Relaxed structures: amorphous Nb0.7Ge0.3O2.35 on 4H-SiC

The learned potential PET-MAD made the insulator by melting and quenching. DFT then relaxed each cell, the stacks only partly.

A periodic stack with two interfaces, and hydrogen caps where the channel is cut (C120Ge9H24Nb20O80Si120), relaxed in r2SCAN:
373
Lattice="9.2284 5.328 0 -9.2284 5.328 0 0 0 46.8549" pbc="T T T"
Si -4.603 2.691 0.017
Si -6.114 5.329 0.01
Si -3.051 5.309 0.019
Si 0.033 5.34 0.04
Si 6.174 5.284 0.001
Si -4.607 7.994 0.002
Si -1.515 7.972 0.029
Si -0.011 10.632 0.003
Si -1.499 2.663 0.062
C 1.584 4.428 0.548
C 1.555 9.742 0.548
C 0.026 1.752 0.625
C -3.066 7.092 0.599
C 3.098 7.087 0.593
C 6.17 7.087 0.582
C -4.593 4.449 0.668
C -1.505 4.442 0.657
C 4.65 4.423 0.658
C -6.126 7.091 0.651
C 0.014 7.092 0.663
C -1.525 9.749 0.657
Si 0.007 1.769 2.515
Si -4.612 4.445 2.528
Si -1.533 4.444 2.53
Si 1.55 4.438 2.484
Si 4.62 4.437 2.52
Si -6.146 7.102 2.52
Si -3.078 7.101 2.505
Si 0.003 7.102 2.527
Si 3.078 7.098 2.493
Si 6.153 7.097 2.501
Si -1.539 9.764 2.524
Si 1.541 9.76 2.485
C -1.538 0.888 3.142
C 1.538 0.888 3.142
C -6.152 3.552 3.142
C -3.076 3.552 3.142
C 0 3.552 3.142
C 3.076 3.552 3.142
C 6.152 3.552 3.142
C -4.614 6.216 3.142
C -1.538 6.216 3.142
C 1.538 6.216 3.142
C 4.614 6.216 3.142
C 0 8.88 3.142
Si -1.538 0.888 5.036
Si 1.538 0.888 5.036
Si -6.152 3.552 5.036
Si -3.076 3.552 5.036
Si 0 3.552 5.036
Si 3.076 3.552 5.036
Si 6.152 3.552 5.036
Si -4.614 6.216 5.036
Si -1.538 6.216 5.036
Si 1.538 6.216 5.036
Si 4.614 6.216 5.036
Si 0 8.88 5.036
C -3.076 1.776 5.666
C 0 1.776 5.666
C 3.076 1.776 5.666
C -7.69 4.44 5.666
C -4.614 4.44 5.666
C -1.538 4.44 5.666
C 1.538 4.44 5.666
C 4.614 4.44 5.666
C 7.69 4.44 5.666
C -3.076 7.104 5.666
C 0 7.104 5.666
C 3.076 7.104 5.666
Si -3.076 1.776 7.554
Si 0 1.776 7.554
Si 3.076 1.776 7.554
Si -7.69 4.44 7.554
Si -4.614 4.44 7.554
Si -1.538 4.44 7.554
Si 1.538 4.44 7.554
Si 4.614 4.44 7.554
Si 7.69 4.44 7.554
Si -3.076 7.104 7.554
Si 0 7.104 7.554
Si 3.076 7.104 7.554
C 0 0 8.178
C -4.614 2.664 8.178
C -1.538 2.664 8.178
C 1.538 2.664 8.178
C 4.614 2.664 8.178
C -6.152 5.328 8.178
C -3.076 5.328 8.178
C 0 5.328 8.178
C 3.076 5.328 8.178
C 6.152 5.328 8.178
C -1.538 7.992 8.178
C 1.538 7.992 8.178
Si 0 0 10.071
Si -4.614 2.664 10.071
Si -1.538 2.664 10.071
Si 1.538 2.664 10.071
Si 4.614 2.664 10.071
Si -6.152 5.328 10.071
Si -3.076 5.328 10.071
Si 0 5.328 10.071
Si 3.076 5.328 10.071
Si 6.152 5.328 10.071
Si -1.538 7.992 10.071
Si 1.538 7.992 10.071
C -3.076 1.776 10.702
C 0 1.776 10.702
C 3.076 1.776 10.702
C -7.69 4.44 10.702
C -4.614 4.44 10.702
C -1.538 4.44 10.702
C 1.538 4.44 10.702
C 4.614 4.44 10.702
C 7.69 4.44 10.702
C -3.076 7.104 10.702
C 0 7.104 10.702
C 3.076 7.104 10.702
H -3.076 1.776 11.772
H 0 1.776 11.772
H 3.076 1.776 11.772
H -7.69 4.44 11.772
H -4.614 4.44 11.772
H -1.538 4.44 11.772
H 1.538 4.44 11.772
H 4.614 4.44 11.772
H 7.69 4.44 11.772
H -3.076 7.104 11.772
H 0 7.104 11.772
H 3.076 7.104 11.772
H -3.076 1.776 15.632
H 0 1.776 15.632
H 3.076 1.776 15.632
H -7.69 4.44 15.632
H -4.614 4.44 15.632
H -1.538 4.44 15.632
H 1.538 4.44 15.632
H 4.614 4.44 15.632
H 7.69 4.44 15.632
H -3.076 7.104 15.632
H 0 7.104 15.632
H 3.076 7.104 15.632
C -3.076 1.776 16.702
C 0 1.776 16.702
C 3.076 1.776 16.702
C -7.69 4.44 16.702
C -4.614 4.44 16.702
C -1.538 4.44 16.702
C 1.538 4.44 16.702
C 4.614 4.44 16.702
C 7.69 4.44 16.702
C -3.076 7.104 16.702
C 0 7.104 16.702
C 3.076 7.104 16.702
Si 0 0 17.333
Si -4.614 2.664 17.333
Si -1.538 2.664 17.333
Si 1.538 2.664 17.333
Si 4.614 2.664 17.333
Si -6.152 5.328 17.333
Si -3.076 5.328 17.333
Si 0 5.328 17.333
Si 3.076 5.328 17.333
Si 6.152 5.328 17.333
Si -1.538 7.992 17.333
Si 1.538 7.992 17.333
C 0 0 19.227
C -4.614 2.664 19.227
C -1.538 2.664 19.227
C 1.538 2.664 19.227
C 4.614 2.664 19.227
C -6.152 5.328 19.227
C -3.076 5.328 19.227
C 0 5.328 19.227
C 3.076 5.328 19.227
C 6.152 5.328 19.227
C -1.538 7.992 19.227
C 1.538 7.992 19.227
Si -3.076 1.776 19.85
Si 0 1.776 19.85
Si 3.076 1.776 19.85
Si -7.69 4.44 19.85
Si -4.614 4.44 19.85
Si -1.538 4.44 19.85
Si 1.538 4.44 19.85
Si 4.614 4.44 19.85
Si 7.69 4.44 19.85
Si -3.076 7.104 19.85
Si 0 7.104 19.85
Si 3.076 7.104 19.85
C -3.076 1.776 21.738
C 0 1.776 21.738
C 3.076 1.776 21.738
C -7.69 4.44 21.738
C -4.614 4.44 21.738
C -1.538 4.44 21.738
C 1.538 4.44 21.738
C 4.614 4.44 21.738
C 7.69 4.44 21.738
C -3.076 7.104 21.738
C 0 7.104 21.738
C 3.076 7.104 21.738
Si -1.538 0.888 22.369
Si 1.538 0.888 22.369
Si -6.152 3.552 22.369
Si -3.076 3.552 22.369
Si 0 3.552 22.369
Si 3.076 3.552 22.369
Si 6.152 3.552 22.369
Si -4.614 6.216 22.369
Si -1.538 6.216 22.369
Si 1.538 6.216 22.369
Si 4.614 6.216 22.369
Si 0 8.88 22.369
C -1.538 0.888 24.262
C 1.538 0.888 24.262
C -6.152 3.552 24.262
C -3.076 3.552 24.262
C 0 3.552 24.262
C 3.076 3.552 24.262
C 6.152 3.552 24.262
C -4.614 6.216 24.262
C -1.538 6.216 24.262
C 1.538 6.216 24.262
C 4.614 6.216 24.262
C 0 8.88 24.262
Si 7.678 4.447 24.838
Si -0.003 1.783 24.868
Si 3.066 1.771 24.913
Si -4.618 4.441 24.947
Si 1.538 4.441 24.894
Si 4.613 4.446 24.896
Si -1.556 4.451 24.906
Si -3.076 7.102 24.874
Si -0.001 7.099 24.876
Si 3.077 7.096 24.916
Si 6.151 7.104 24.878
Si 1.535 9.768 24.875
C -0.028 1.802 26.739
C 7.648 4.469 26.677
C -3.084 7.129 26.738
C 1.496 9.769 26.747
C 1.517 4.447 26.778
C -1.6 4.478 26.809
C 4.599 4.457 26.799
C -0.017 7.104 26.768
C 3.068 7.085 26.834
C 6.141 7.108 26.759
C 3.041 1.771 26.852
C -4.645 4.447 26.92
Si -1.578 2.682 27.347
Si 9.169 5.348 27.284
Si -1.548 8.042 27.284
Si 1.486 2.679 27.418
Si 4.617 2.673 27.351
Si -0.032 5.338 27.378
Si 6.15 5.346 27.38
Si 1.514 7.992 27.367
Si -6.242 5.306 27.477
Si 3.05 5.288 27.478
Si -3.122 5.43 27.547
Si 4.627 7.951 27.467
O 8.988 5.343 28.9
O -1.474 8.308 28.894
O -1.555 2.723 29.016
O -0.065 5.219 29.023
O -4.518 8.014 28.969
O 1.478 8.013 28.997
O 1.273 2.745 29.07
O 3.029 5.101 29.107
O -6.508 5.241 29.128
O 6.286 5.417 29.069
O 4.766 7.735 29.084
O -3.196 5.803 29.164
Ge -0.16 3.588 29.681
Ge 1.874 9.317 30.073
Nb -1.345 9.706 30.164
Ge 5.666 6.854 30.361
Nb -3.936 7.137 30.556
Ge 3.381 4.664 30.781
O 0.337 9.521 30.979
O -2.429 8.247 31.139
O 3.946 3.048 31.246
O 7.241 6.095 31.205
O 2.963 8.698 31.233
O 4.598 5.801 31.277
O -0.371 3.7 31.375
O -3.449 2.938 31.491
O -4.538 5.627 31.527
O 2.026 5.111 31.807
Ge -4.795 3.934 31.975
Ge 0.383 4.967 32.342
O -0.513 6.443 32.352
Ge 7.589 6.148 32.997
O 7.499 4.453 33.32
Nb -1.561 7.829 33.25
O -0.138 1.637 33.353
O -3.12 7.145 33.433
O 0.981 8.598 33.401
O -5.288 3.788 33.662
O 0.169 4.305 33.965
O -2.457 1.922 34.127
Nb 2.217 8.986 34.534
Nb -0.849 2.904 34.73
O -1.017 7.633 35.111
O -7.49 5.302 35.176
O -1.997 4.052 35.839
O 1.624 7.732 35.992
O 0.139 2.097 36.094
O -3.981 6.053 36.642
Nb -0.096 7.809 36.724
O -0.4 9.728 36.766
Nb 0.823 0.513 36.939
Nb -2.603 5.073 37.348
O -6.55 5.509 37.545
O -1.132 6.256 37.464
O 3.94 3.154 38.233
O -2.717 3.275 38.308
Nb -5.183 6.523 38.313
O 0.569 1.196 38.59
O 0.517 8.164 38.569
O -3.762 5.646 39.046
O -6.316 6.915 39.921
Nb -2.585 2.518 40.016
Nb 3.352 3.742 39.98
O 6.488 5.869 40.028
O 3.344 5.54 40.329
Nb 0.504 8.225 40.396
O 1.412 3.61 40.544
O -1.709 4.303 40.547
O 0.21 6.309 40.563
O -1.513 8.623 40.626
Nb 0.981 1.326 40.675
O -0.736 2.014 40.715
O 2.282 7.972 40.706
O 0.74 10.173 40.675
O 4.92 3.408 40.837
O -4.168 2.563 40.851
Nb 6.532 4.475 41.315
Nb -0.109 4.641 41.315
Nb 3.458 6.908 41.926
O 1.654 1.413 42.474
O 7.809 5.354 42.502
O 4.747 5.738 42.741
O -0.17 3.464 42.893
O -0.719 5.854 42.948
O 1.929 6.312 42.888
O 3.575 8.548 42.916
O -2.943 3.934 43.046
O 3.401 3.482 43.122
O -4.956 6.025 43.081
O -0.021 8.378 43.05
O 6.158 3.642 43.197
Nb 2.908 1.851 43.826
Nb -4.602 4.362 43.939
Ge 0.54 6.865 43.919
Nb -1.277 9.535 44.006
Nb -1.389 4.249 44.054
Ge 4.676 4.419 44.132
O 1.681 2.42 45.222
O 4.506 2.773 45.211
O 6.198 5.069 45.196
O -2.995 5.184 45.226
O 9.015 5.228 45.217
O 3.449 5.292 45.178
O -5.968 5.426 45.215
O -0.043 5.437 45.218
O 1.45 7.732 45.191
O -1.39 2.828 45.289
O -4.599 2.939 45.272
O -1.432 7.993 45.252
Si 1.576 2.616 46.842
Si 3.172 5.311 46.787
Si 1.54 7.929 46.812

A periodic stack with two interfaces, and hydrogen caps where the channel is cut (C120Ge9H24Nb20O80Si120), relaxed in r2SCAN:
373
Lattice="9.2284 5.328 0 -9.2284 5.328 0 0 0 52.9481" pbc="T T T"
Si 3.068 5.322 0.006
Si -4.597 2.701 0.064
C -3.067 1.779 0.625
C -0.004 1.75 0.642
C -1.532 4.434 0.647
C 1.525 4.434 0.607
C 4.605 4.419 0.621
C 7.651 4.449 0.568
C -6.168 7.08 0.592
C -3.07 7.119 0.609
C 0.012 7.105 0.61
C 3.089 7.094 0.649
C 1.54 9.761 0.644
C -4.587 4.469 0.653
Si -3.07 1.779 2.503
Si -0.001 1.774 2.505
Si 3.071 1.772 2.49
Si -7.689 4.444 2.506
Si -1.538 4.442 2.507
Si 1.533 4.444 2.495
Si 4.616 4.439 2.501
Si 7.679 4.446 2.479
Si -4.607 4.453 2.514
Si -3.074 7.112 2.497
Si 0.003 7.107 2.495
Si 3.075 7.105 2.513
C -1.538 0.888 3.142
C 1.538 0.888 3.142
C -6.152 3.552 3.142
C -3.076 3.552 3.142
C 0 3.552 3.142
C 3.076 3.552 3.142
C 6.152 3.552 3.142
C -4.614 6.216 3.142
C -1.538 6.216 3.142
C 1.538 6.216 3.142
C 4.614 6.216 3.142
C 0 8.88 3.142
Si -1.538 0.888 5.036
Si 1.538 0.888 5.036
Si -6.152 3.552 5.036
Si -3.076 3.552 5.036
Si 0 3.552 5.036
Si 3.076 3.552 5.036
Si 6.152 3.552 5.036
Si -4.614 6.216 5.036
Si -1.538 6.216 5.036
Si 1.538 6.216 5.036
Si 4.614 6.216 5.036
Si 0 8.88 5.036
C -3.076 1.776 5.666
C 0 1.776 5.666
C 3.076 1.776 5.666
C -7.69 4.44 5.666
C -4.614 4.44 5.666
C -1.538 4.44 5.666
C 1.538 4.44 5.666
C 4.614 4.44 5.666
C 7.69 4.44 5.666
C -3.076 7.104 5.666
C 0 7.104 5.666
C 3.076 7.104 5.666
Si -3.076 1.776 7.554
Si 0 1.776 7.554
Si 3.076 1.776 7.554
Si -7.69 4.44 7.554
Si -4.614 4.44 7.554
Si -1.538 4.44 7.554
Si 1.538 4.44 7.554
Si 4.614 4.44 7.554
Si 7.69 4.44 7.554
Si -3.076 7.104 7.554
Si 0 7.104 7.554
Si 3.076 7.104 7.554
C 0 0 8.178
C -4.614 2.664 8.178
C -1.538 2.664 8.178
C 1.538 2.664 8.178
C 4.614 2.664 8.178
C -6.152 5.328 8.178
C -3.076 5.328 8.178
C 0 5.328 8.178
C 3.076 5.328 8.178
C 6.152 5.328 8.178
C -1.538 7.992 8.178
C 1.538 7.992 8.178
Si 0 0 10.071
Si -4.614 2.664 10.071
Si -1.538 2.664 10.071
Si 1.538 2.664 10.071
Si 4.614 2.664 10.071
Si -6.152 5.328 10.071
Si -3.076 5.328 10.071
Si 0 5.328 10.071
Si 3.076 5.328 10.071
Si 6.152 5.328 10.071
Si -1.538 7.992 10.071
Si 1.538 7.992 10.071
C -3.076 1.776 10.702
C 0 1.776 10.702
C 3.076 1.776 10.702
C -7.69 4.44 10.702
C -4.614 4.44 10.702
C -1.538 4.44 10.702
C 1.538 4.44 10.702
C 4.614 4.44 10.702
C 7.69 4.44 10.702
C -3.076 7.104 10.702
C 0 7.104 10.702
C 3.076 7.104 10.702
H -3.076 1.776 11.772
H 0 1.776 11.772
H 3.076 1.776 11.772
H -7.69 4.44 11.772
H -4.614 4.44 11.772
H -1.538 4.44 11.772
H 1.538 4.44 11.772
H 4.614 4.44 11.772
H 7.69 4.44 11.772
H -3.076 7.104 11.772
H 0 7.104 11.772
H 3.076 7.104 11.772
H -3.076 1.776 15.632
H 0 1.776 15.632
H 3.076 1.776 15.632
H -7.69 4.44 15.632
H -4.614 4.44 15.632
H -1.538 4.44 15.632
H 1.538 4.44 15.632
H 4.614 4.44 15.632
H 7.69 4.44 15.632
H -3.076 7.104 15.632
H 0 7.104 15.632
H 3.076 7.104 15.632
C -3.076 1.776 16.702
C 0 1.776 16.702
C 3.076 1.776 16.702
C -7.69 4.44 16.702
C -4.614 4.44 16.702
C -1.538 4.44 16.702
C 1.538 4.44 16.702
C 4.614 4.44 16.702
C 7.69 4.44 16.702
C -3.076 7.104 16.702
C 0 7.104 16.702
C 3.076 7.104 16.702
Si 0 0 17.333
Si -4.614 2.664 17.333
Si -1.538 2.664 17.333
Si 1.538 2.664 17.333
Si 4.614 2.664 17.333
Si -6.152 5.328 17.333
Si -3.076 5.328 17.333
Si 0 5.328 17.333
Si 3.076 5.328 17.333
Si 6.152 5.328 17.333
Si -1.538 7.992 17.333
Si 1.538 7.992 17.333
C 0 0 19.227
C -4.614 2.664 19.227
C -1.538 2.664 19.227
C 1.538 2.664 19.227
C 4.614 2.664 19.227
C -6.152 5.328 19.227
C -3.076 5.328 19.227
C 0 5.328 19.227
C 3.076 5.328 19.227
C 6.152 5.328 19.227
C -1.538 7.992 19.227
C 1.538 7.992 19.227
Si -3.076 1.776 19.85
Si 0 1.776 19.85
Si 3.076 1.776 19.85
Si -7.69 4.44 19.85
Si -4.614 4.44 19.85
Si -1.538 4.44 19.85
Si 1.538 4.44 19.85
Si 4.614 4.44 19.85
Si 7.69 4.44 19.85
Si -3.076 7.104 19.85
Si 0 7.104 19.85
Si 3.076 7.104 19.85
C -3.076 1.776 21.738
C 0 1.776 21.738
C 3.076 1.776 21.738
C -7.69 4.44 21.738
C -4.614 4.44 21.738
C -1.538 4.44 21.738
C 1.538 4.44 21.738
C 4.614 4.44 21.738
C 7.69 4.44 21.738
C -3.076 7.104 21.738
C 0 7.104 21.738
C 3.076 7.104 21.738
Si -1.538 0.888 22.368
Si 1.538 0.888 22.368
Si -6.152 3.552 22.368
Si -3.076 3.552 22.368
Si 0 3.552 22.368
Si 3.076 3.552 22.368
Si 6.152 3.552 22.368
Si -4.614 6.216 22.368
Si -1.538 6.216 22.368
Si 1.538 6.216 22.368
Si 4.614 6.216 22.368
Si 0 8.88 22.368
C -1.538 0.888 24.262
C 1.538 0.888 24.262
C -6.152 3.552 24.262
C -3.076 3.552 24.262
C 0 3.552 24.262
C 3.076 3.552 24.262
C 6.152 3.552 24.262
C -4.614 6.216 24.262
C -1.538 6.216 24.262
C 1.538 6.216 24.262
C 4.614 6.216 24.262
C 0 8.88 24.262
Si -3.067 1.782 24.929
Si -0.002 1.778 24.904
Si 3.081 1.779 24.918
Si -7.69 4.441 24.879
Si -4.619 4.446 24.896
Si -1.534 4.439 24.919
Si 1.541 4.446 24.916
Si 4.609 4.439 24.93
Si 7.691 4.44 24.911
Si -3.077 7.108 24.896
Si -0.002 7.109 24.881
Si 3.071 7.111 24.872
C -0.007 7.106 26.731
C 3.063 7.117 26.71
C 1.534 9.753 26.726
C -3.057 1.783 26.847
C 0.003 1.76 26.767
C -4.622 4.443 26.773
C -1.524 4.428 26.817
C 1.548 4.442 26.807
C 4.602 4.431 26.843
C -6.138 7.095 26.812
C -3.075 7.092 26.759
C -1.543 9.754 26.803
Si 1.54 2.659 27.421
Si -9.209 5.317 27.404
Si -6.185 5.312 27.427
Si -3.078 5.322 27.387
Si 6.156 5.325 27.44
Si 0.014 5.364 27.419
Si 3.064 5.398 27.449
Si -1.538 7.968 27.427
Si 1.522 7.996 27.364
Si 4.583 8.003 27.373
Si -1.482 2.671 27.53
Si -4.591 7.971 27.487
O 1.476 2.603 29.02
O -6.37 5.212 29.032
O -3.146 5.339 29.019
O 0.055 5.562 29.028
O 3.052 5.715 29.03
O -1.549 7.797 29.046
O 1.426 7.989 29.002
O 4.39 7.996 28.972
O 0.135 10.571 29.01
O -1.257 2.675 29.14
O 6.174 5.255 29.074
O -4.424 7.834 29.113
Nb -7.728 4.632 30.346
Nb -3.321 6.685 30.343
Nb -0.02 7.006 30.344
Nb 3.537 7.086 30.416
Nb 0.234 2.492 30.516
Nb 5.728 4.981 30.891
O 0.118 8.781 31.011
O 5.371 7.152 31.142
O 2.864 8.73 31.058
O 1.2 0.918 31.218
O 3.975 5.206 31.25
O -1.564 6.454 31.199
O 0.914 3.861 31.274
O 1.583 6.494 31.432
O -4.242 5.897 31.631
O -3.369 8.467 31.601
O 7.023 5.607 32.064
O -1.181 2.747 32.221
Ge -2.865 1.912 32.78
O -3.385 3.609 33.208
Ge 1.461 6.046 33.204
O -0.133 5.345 33.359
O -6.084 4.418 33.459
Nb -3.444 7.984 33.541
O 0.486 10.176 33.497
Ge -0.384 3.632 33.608
O 4.958 6.545 33.733
Nb -4.352 5.04 33.827
O 2.697 5.057 33.868
O -5.241 7.087 33.867
O 1.145 2.863 33.985
O -2.835 6.329 34.026
O 1.421 7.542 34.106
O -1.886 8.896 34.103
O -1.734 1.321 34.239
Ge 8.215 5.038 34.33
Ge 1.729 9.239 34.329
O 4.822 3.868 34.601
Nb 2.812 3.1 34.91
O -1.3 3.557 35.115
Nb 4.358 5.809 35.367
O -4.434 4.679 35.642
O -7.418 4.41 35.986
O 8.612 5.408 36.031
O 2.281 1.762 36.117
Nb -1.691 2.043 36.232
O 3.143 4.422 36.221
O 5.974 5.912 36.203
O 3.711 7.427 36.192
Ge -8.176 5.923 36.748
Ge -4.665 3.457 36.903
O -0.155 2.045 37.223
O -2.997 2.972 37.245
O -5.388 4.098 38.317
O -7.905 5.433 38.404
Ge -6.865 4.332 39.32
O 1.512 5.191 44.084
Nb 1.202 5.1 45.748
O -4.928 5.465 46.011
O 0.065 6.776 46.142
O 0.043 3.626 46.341
O 2.548 3.759 46.394
O 2.151 8.874 46.474
O 1.597 0.968 46.585
Nb -6.172 5.15 47.114
O 2.277 6.211 47.193
Nb 1.349 2.685 47.319
Nb 1.148 7.572 47.394
O -5.995 7.021 48.442
O -5.203 4.42 48.741
O -0.02 1.814 48.766
O -1.24 9.702 48.824
O 1.405 3.902 48.917
O -0.192 7.146 49.044
O 1.538 9.046 48.989
O 4.602 4.313 49.093
O -1.312 4.459 49.114
O -3.045 6.981 49.053
O 3.807 7.043 49.353
Nb -4.649 7.807 49.414
Nb 0.037 3.129 49.971
Nb -1.536 6.021 49.96
Nb -0.174 9.074 49.991
Nb -5.943 3.464 50.119
Ge 4.397 5.663 50.224
O 5.862 5.47 51.242
O 1.388 2.621 51.315
O -1.385 2.689 51.324
O -6.08 5.063 51.301
O -0.125 5.312 51.285
O 3.088 5.261 51.332
O -2.867 5.464 51.319
O -4.711 7.87 51.298
O -1.402 7.941 51.264
O 1.658 8.071 51.311
O -0.026 10.489 51.319
O -4.625 2.787 51.411
Si -1.523 2.673 52.922
Si 1.511 2.653 52.92
Si -6.144 5.294 52.913
Si -3.043 5.347 52.927
Si -0.014 5.333 52.915
Si 6.09 5.367 52.872
Si -4.634 7.973 52.937
Si -1.524 7.999 52.91
Si 1.567 7.998 52.931
Si 0.001 10.647 52.934
